Relaxed surfaces of V4S7 (P-3)

Miller indices refer to the conventional cell with roughly a = 8.8 Å, c = 5.8 Å. A slab's termination, or an adsorbate's site, needn't be the most stable one. Unless it was free, the lattice is the bulk crystal's, which may come from another functional.

A (12-32) slab (84 S and 48 V atoms, net moment 72 μB), relaxed in r2SCAN with the first 44 atoms held:
132
Lattice="10.5734 0 0 4.2915 18.1422 0 0 0 25.5281" pbc="T T F"
S 5.101 0.152 11.369
S 7.168 2.808 11.403
S 9.334 5.378 11.449
S 11.407 7.984 11.447
S 2.956 10.524 11.432
S 5.079 13.157 11.452
S 7.211 15.755 11.455
V 8.902 7.714 11.637
V 11.148 10.459 11.606
V 2.805 0.122 11.733
V 2.721 6.434 11.742
V 4.867 15.505 11.742
V 7.114 5.154 11.846
V 13.21 12.746 11.751
V 4.867 2.409 11.877
S 4.608 4.884 12.036
S 6.681 7.49 12.034
S 13.095 15.255 12.028
S 4.655 17.853 12.032
S 2.486 2.343 12.051
S 8.847 10.06 12.08
S 10.914 12.716 12.114
S 5.676 10.51 13.414
S 7.744 13.166 13.448
S 7.691 0.199 13.492
S 9.813 2.74 13.477
S 1.362 5.373 13.497
S 3.495 7.971 13.5
S 9.91 15.736 13.494
V 7.432 2.675 13.651
V 9.477 18.072 13.682
V 9.494 4.962 13.795
V 11.724 7.721 13.786
V 3.38 10.479 13.777
V 13.87 16.792 13.786
V 5.442 12.767 13.922
V 7.689 15.512 13.891
S 5.131 2.276 14.125
S 9.379 7.471 14.073
S 11.512 10.069 14.076
S 3.061 12.701 14.096
S 5.184 15.242 14.081
S 7.256 17.848 14.079
S 7.198 4.931 14.159
S 1.888 7.212 7.01
S 10.091 0.329 7.275
S 1.818 2.782 7.293
S 4.203 5.244 7.275
S 6.182 8.019 7.302
S 8.188 10.581 7.34
S 12.359 15.792 7.306
S 10.289 13.309 7.37
S 7.743 2.278 7.456
S 10.045 4.91 7.464
S 3.693 9.973 7.505
S 9.85 17.811 7.632
V 1.685 5.069 7.77
V 3.94 7.769 7.789
S 5.801 12.671 7.83
S 7.793 15.097 7.841
V 10.128 2.648 7.873
V 12.108 18.004 7.929
V 5.996 3.735 8.002
V 5.914 10.305 7.958
V 8.119 12.775 7.988
V 10.118 15.621 8.013
S 8.862 7.923 9.312
S 10.883 10.615 9.345
S 2.363 0.151 9.356
S 6.673 5.403 9.449
S 13.041 13.166 9.381
S 4.503 15.775 9.36
S 4.482 2.773 9.453
V 10.584 0.059 9.557
V 4.248 5.187 9.635
V 12.642 15.489 9.621
V 2.044 2.368 9.657
V 6.574 7.868 9.653
V 6.372 14.253 9.673
V 8.58 10.182 9.811
V 10.82 12.979 9.781
S 1.898 4.911 10.007
S 4.084 7.551 10.016
S 10.303 2.371 10.073
S 6.183 10.109 10.145
S 12.505 17.874 10.065
S 8.327 12.653 10.153
S 10.373 15.323 10.184
S 6.217 7.903 15.344
S 8.264 10.572 15.375
S 10.407 13.116 15.384
S 10.401 0.172 15.521
S 1.996 2.712 15.455
S 4.085 5.352 15.463
S 12.507 15.674 15.512
V 5.771 10.247 15.747
V 8.011 13.044 15.717
V 10.256 2.715 15.871
V 3.949 7.737 15.907
V 10.218 8.973 15.855
V 10.017 15.358 15.875
V 12.343 18.038 15.893
V 1.715 5.025 15.971
S 7.817 2.31 16.076
S 3.549 10.06 16.147
S 9.918 17.823 16.079
S 9.936 4.933 16.172
S 12.088 7.451 16.169
S 5.708 12.611 16.183
S 7.728 15.303 16.216
V 6.304 1.349 17.526
V 6.472 7.604 17.515
V 8.471 10.451 17.54
V 4.483 5.221 17.599
V 10.676 12.92 17.57
V 2.171 2.435 17.655
S 8.798 8.129 17.687
S 10.79 10.554 17.698
V 12.651 15.457 17.739
V 0.041 0.014 17.758
S 6.741 5.415 17.897
S 12.898 13.253 18.023
S 2.254 0.173 18.064
S 4.556 2.806 18.072
S 10.481 2.302 18.235
S 4.232 7.434 18.222
S 6.301 9.917 18.158
S 8.403 12.645 18.188
S 10.408 15.207 18.226
S 2.208 4.754 18.253
S 12.388 17.981 18.253
S 4.129 16.013 18.518

A (12-31) slab (70 S and 40 V atoms, net moment 60 μB), relaxed in r2SCAN with the first 44 atoms held:
110
Lattice="10.5734 0 0 2.5657 14.3125 0 0 0 26.4827" pbc="T T F"
V 4.711 6.117 11.428
S 8.662 0.287 12.522
S 6.018 2.361 12.463
S 3.353 4.357 12.481
S 11.325 6.404 12.485
S 8.627 8.443 12.475
S 5.965 10.496 12.471
S 3.375 12.618 12.528
V 6.282 0.113 12.587
V 11.653 12.255 12.556
V 9.104 6.007 12.707
V 6.282 8.156 12.723
V 3.46 10.304 12.74
S 1.336 1.711 12.925
V 3.717 1.886 12.86
S 9.189 3.693 12.919
V 0.911 4.056 12.89
S 6.599 5.815 12.976
S 3.937 7.868 12.972
S 11.812 9.907 12.962
S 9.211 11.954 12.966
S 6.546 13.95 12.983
V 7.852 10.194 14.019
S 6.54 0.261 15.063
V 1.654 2.02 15.148
S 3.951 2.383 15.119
S 1.23 4.365 15.114
S 9.159 6.439 15.055
S 6.494 8.435 15.073
S 3.892 10.482 15.077
S 11.768 12.521 15.067
V 9.423 4.191 15.178
V 4.035 0.07 15.331
V 12.245 10.084 15.299
V 9.423 12.233 15.315
S 4.477 5.789 15.517
V 6.858 5.963 15.452
S 1.756 7.771 15.511
V 4.052 8.134 15.482
S 9.786 1.719 15.558
S 7.121 3.715 15.575
S 9.74 9.893 15.568
S 7.078 11.945 15.564
S 4.38 13.984 15.554
S 4.653 6.021 6.833
S 7.465 4.165 6.921
S 2.128 8.239 6.886
S 9.978 10.188 6.91
S 7.449 12.372 6.935
S 2.157 0.205 7.24
S 10.199 2.11 7.215
S 5.557 1.733 7.738
S 2.888 3.734 7.701
V 5.377 4.057 7.713
S 10.778 5.834 7.73
V 2.536 6.164 7.744
S 8.228 7.916 7.709
S 5.545 9.913 7.737
V 10.63 8.176 7.755
V 7.84 10.303 7.795
S 3.006 11.963 7.754
V 5.394 12.273 7.84
S 10.772 14.085 7.773
V 7.871 2.131 7.881
V 13.068 14.201 7.908
V 1.518 2.01 8.766
S 5.576 4.434 9.912
S 2.839 6.472 9.922
S 10.82 8.541 9.926
S 8.13 10.524 9.939
S 0.235 0.28 10.039
S 8.142 2.381 10.015
V 8.48 8.107 10.018
S 5.544 12.61 10.022
V 5.748 2.003 10.095
V 3.194 4.038 10.051
V 10.896 6.167 10.1
V 5.713 10.275 10.064
V 3.191 12.101 10.245
S 6.066 7.85 10.346
S 11.36 11.933 10.311
S 8.609 13.97 10.328
V 10.932 14.258 10.281
S 3.407 1.701 10.38
S 0.827 3.798 10.39
S 8.67 5.787 10.358
S 3.405 9.852 10.381
V 11.035 14.303 16.674
V 1.41 4.54 17.464
S 4.443 0.265 17.74
V 10.057 2.078 17.718
V 4.779 6.036 17.673
V 1.906 8.262 17.683
V 10.025 10.169 17.749
S 12.346 10.538 17.677
S 9.712 12.59 17.747
S 1.822 2.329 17.847
V 7.118 4.083 17.777
S 9.716 4.428 17.795
S 7.048 6.414 17.771
S 4.316 8.396 17.787
V 7.293 12.26 17.752
V 4.776 14.038 17.751
S 7.839 1.846 18.31
S 12.989 14.182 18.292
S 5.003 3.891 18.424
S 5.13 11.96 18.419
S 10.401 8.088 18.553
S 2.55 6.12 18.658
S 7.974 10.322 18.751

A (0001) slab (56 S and 32 V atoms, net moment 40.5 μB), relaxed in r2SCAN with the first 30 atoms held:
88
Lattice="8.8649 0 0 0 15.3544 0 0 0 26.0858" pbc="T T F"
S 0.638 1.833 11.531
S 5.701 6.209 11.531
S 2.526 7.313 11.531
S 5.07 9.51 11.531
S 1.268 13.886 11.531
S 6.959 14.99 11.531
S 3.762 0.738 11.564
S 6.345 2.889 11.564
S 3.191 4.051 11.564
S 0 5.118 11.647
S 8.194 8.415 11.564
S 1.912 10.566 11.564
S 7.623 11.728 11.564
S 4.432 12.795 11.647
V 0 0 13.043
V 4.432 7.677 13.043
S 4.432 2.559 14.439
S 0 10.236 14.439
S 1.242 3.627 14.522
S 6.952 4.789 14.522
S 0.671 6.939 14.522
S 5.674 11.304 14.522
S 2.52 12.466 14.522
S 5.103 14.616 14.522
S 1.906 0.364 14.555
S 7.596 1.469 14.555
S 3.795 5.844 14.555
S 6.339 8.041 14.555
S 3.164 9.146 14.555
S 8.227 13.522 14.555
V 0.008 0.002 7.649
S 1.988 0.382 8.75
S 4.439 2.577 8.682
S 0.655 6.944 8.734
S 0 10.221 8.673
S 7.553 1.517 8.763
S 1.237 3.637 8.761
S 6.944 4.813 8.762
S 3.782 5.788 8.78
S 3.134 9.19 8.79
S 5.664 11.278 8.766
S 2.523 12.456 8.758
S 8.206 13.46 8.762
S 5.124 14.608 8.755
S 6.31 8.036 8.92
V 4.247 7.631 9.915
V 3.377 14.195 10.147
V 0.02 0.004 10.18
V 5.494 1.141 10.19
V 2.677 2.359 10.175
V 8.175 3.518 10.163
V 5.121 4.228 10.217
V 1.787 5.368 10.154
V 7.784 6.574 10.164
V 1.106 8.799 10.172
V 7.106 9.974 10.194
V 3.737 11.136 10.177
V 0.694 11.858 10.184
V 6.189 12.993 10.166
V 5.514 1.103 15.922
V 2.646 2.309 15.931
V 8.176 3.449 15.869
V 5.122 4.16 15.923
V 1.755 5.318 15.911
V 7.803 6.536 15.896
V 4.413 7.673 15.906
V 1.056 8.836 15.939
V 7.108 10.039 15.92
V 3.738 11.174 15.902
V 0.695 11.896 15.908
V 6.191 13.057 15.892
V 3.326 14.233 15.914
V 0.186 0.046 16.171
S 6.987 14.996 17.166
S 0.651 1.889 17.306
S 6.354 2.864 17.324
S 3.195 4.041 17.325
S 5.744 6.16 17.322
S 2.444 7.295 17.336
S 8.173 8.424 17.331
S 5.091 9.571 17.323
S 1.909 10.576 17.328
S 7.633 11.754 17.32
S 1.298 13.842 17.295
S 3.777 0.733 17.352
S 8.858 5.1 17.404
S 4.433 12.81 17.413
V 4.424 7.675 18.436

A (11-21) slab (56 S and 32 V atoms, net moment 48 μB), relaxed in r2SCAN with the first 34 atoms held:
88
Lattice="10.5734 0 0 -0.5753 10.5577 0 0 0 28.8328" pbc="T T F"
V 0 3.402 11.733
S 2.38 3.587 11.753
S 0.363 0.913 11.972
S 5.101 1.665 12.234
V 2.805 1.305 12.295
S 2.39 9.487 12.478
V 4.61 9.928 12.596
S 7.116 10.179 12.81
S 5.088 7.508 12.969
V 7.432 7.848 13.139
S 9.777 8.188 13.31
S 7.749 5.518 13.469
V 10.254 5.769 13.683
S 1.902 6.209 13.8
S 10.339 3.474 14.045
V 2.062 3.834 13.984
S 4.503 4.226 14.307
S 2.486 1.552 14.526
V 4.867 1.737 14.546
S 7.168 2.295 14.814
V 5.862 6.19 14.896
S 4.555 10.085 14.978
V 7.432 0.086 15.246
S 9.813 0.27 15.266
S 7.22 8.154 15.485
S 1.385 8.906 15.747
V 9.662 8.546 15.808
S 9.822 6.171 15.992
V 1.469 6.611 16.11
S 3.975 6.863 16.323
S 1.947 4.192 16.482
V 4.291 4.532 16.653
S 6.636 4.872 16.823
S 4.608 2.201 16.982
S 1.155 0.457 7.195
S 1.036 6.685 7.201
V 1.057 8.808 7.783
S 3.257 8.951 7.842
S 3.623 4.247 7.977
V 2.227 2.375 8.248
S 5.51 6.714 8.172
V 3.132 6.624 8.257
S 6.226 2.211 8.702
S 8.162 4.847 8.72
V 5.889 4.475 8.921
S 0.193 2.959 9.226
S 8.834 0.259 9.434
V 8.287 2.608 9.377
V 0.51 0.574 9.544
S 2.951 0.951 9.877
S 0.396 8.81 9.934
V 2.894 9.052 10.209
S 5.111 9.507 10.321
S 2.912 6.733 10.492
V 5.256 7.141 10.495
S 7.673 7.52 10.767
S 5.598 4.811 11.052
V 8.019 5.085 11.068
S -0.256 5.614 11.283
V 8.956 9.528 11.432
S 8.219 2.824 11.588
S 9.362 2.925 17.123
V 7.061 2.443 17.18
V 9.49 0.536 17.514
S 7.194 0.162 17.577
S 1.396 0.881 17.644
S 9.346 8.803 18.054
V 1.159 8.961 18.063
S 3.495 9.499 18.168
V 2.768 2.928 18.425
S 1.348 6.728 18.481
V 3.644 7.199 18.625
S 6.056 7.492 18.758
S 4.145 4.779 19.008
V 9.144 3.217 19.285
V 6.821 5.243 19.298
S 8.984 5.492 19.522
S 6.883 2.92 19.553
V 1.134 1.056 19.798
S 9.42 0.957 19.99
S 0.876 3.353 19.959
S 3.365 1.491 20.387
V 3.259 9.741 20.362
S 0.934 9.447 20.514
V 5.462 7.689 20.834
S 3.296 7.374 20.957
S 5.429 9.797 21.357
S 6.414 5.969 21.651
